Relaxed structures from a DFT study of the aqueous cleavage of the Ge-Te bond of GeH2(OH)-TeGeH3 (a cluster model of GeTe) by acid hydrolysis with H3O⁺; 3 further explicit waters

They can include metastable forms and fragments. Learned potentials proposed many of the starting structures.

The reactants' complex (2 Ge, 15 H, 5 O and 1 Te atoms, charge +1, singlet), relaxed in B3LYP-D4 in a continuum of water:
23
pbc="F F F"
O -0.259 -0.071 2.001
Ge -0.335 1.815 1.801
Te 0.597 2.512 -0.473
Ge -1.51 1.716 -1.795
O 2.139 -0.747 -0.92
O -0.13 -2.214 -1.515
O -1.775 -1.367 0.442
O 2.033 -1.172 1.766
H -0.89 -0.599 1.361
H 0.561 2.279 2.95
H -1.84 2.04 1.954
H -1.868 2.836 -2.784
H -2.637 1.484 -0.776
H -1.162 0.418 -2.54
H 2.94 -0.816 -1.464
H 1.876 0.196 -0.955
H 2.224 -1.054 0.802
H 0.703 -1.705 -1.38
H -0.461 -1.925 -2.379
H -2.418 -0.756 0.047
H -1.206 -1.68 -0.316
H 2.737 -0.696 2.234
H 0.682 -0.493 1.939

The products' complex (2 Ge, 15 H, 5 O and 1 Te atoms, charge +1, singlet), relaxed in B3LYP-D4 in a continuum of water:
23
pbc="F F F"
O 1.97 -0.212 -0.058
Ge 1.88 -1.741 -1.048
Te 0.491 2.376 -2.04
Ge -1.636 0.934 -1.654
O 0.182 -2.372 -0.913
O 0.585 -0.123 2.097
O -0.6 2.175 1.953
O -0.986 -2.044 1.523
H 1.188 -0.149 1.264
H 2.74 -2.746 -0.295
H 2.175 -1.391 -2.505
H -1.482 -0.261 -2.61
H -2.888 1.754 -2.006
H -1.687 0.458 -0.196
H 0.107 0.778 2.074
H -0.402 -2.004 -1.596
H -0.113 -0.868 1.934
H 1.666 0.572 -0.569
H 0.008 3.512 -0.92
H -0.472 2.489 1.041
H -0.182 2.849 2.513
H -1.907 -1.765 1.399
H -0.637 -2.219 0.61

An intermediate (2 Ge, 15 H, 5 O and 1 Te atoms, charge +1, singlet), relaxed in B3LYP-D4 in a continuum of water:
23
pbc="F F F"
O -0.491 0.214 2.102
Ge -0.346 1.961 1.721
Te 1.011 2.112 -0.573
Ge -1.13 1.99 -2.134
O 2.173 -1.941 -0.538
O -0.292 -1.783 -1.704
O -1.982 -1.102 0.316
O 1.908 -1.094 2.041
H -1.069 -0.276 1.449
H -1.712 2.598 1.454
H 0.54 2.573 2.804
H -0.709 1.057 -3.272
H -1.337 3.441 -2.575
H -2.267 1.443 -1.27
H 2.102 -1.632 0.402
H 1.221 0.463 -0.599
H 2.841 -1.367 -0.943
H -0.268 -1.09 -2.381
H 0.621 -1.8 -1.319
H -1.384 -1.363 -0.432
H -2.328 -1.935 0.669
H 1.868 -1.827 2.673
H 1.029 -0.643 2.109

An intermediate (2 Ge, 15 H, 5 O and 1 Te atoms, charge +1, singlet), relaxed in B3LYP-D4 in a continuum of water:
23
pbc="F F F"
O 1.734 0.035 -0.634
Ge 0.691 1.494 -0.863
Te -0.489 0.054 -3.476
Ge -1.678 -1.725 -1.98
O 0.15 1.598 2.899
O 0.745 -1.926 1.026
O 1.301 2.34 0.8
O -1.284 -0.541 2.186
H 1.951 -0.387 -1.481
H -0.749 1.354 -0.403
H 1.243 2.523 -1.834
H -0.639 -2.795 -1.618
H -2.183 -0.98 -0.736
H -2.851 -2.333 -2.766
H -0.441 2.291 3.235
H -0.586 -1.094 1.746
H 0.821 -0.942 -3.726
H 1.118 -1.249 0.412
H -0.44 0.826 2.658
H 2.263 2.37 0.945
H 0.833 2.035 1.692
H -1.91 -0.326 1.477
H 0.4 -2.621 0.444
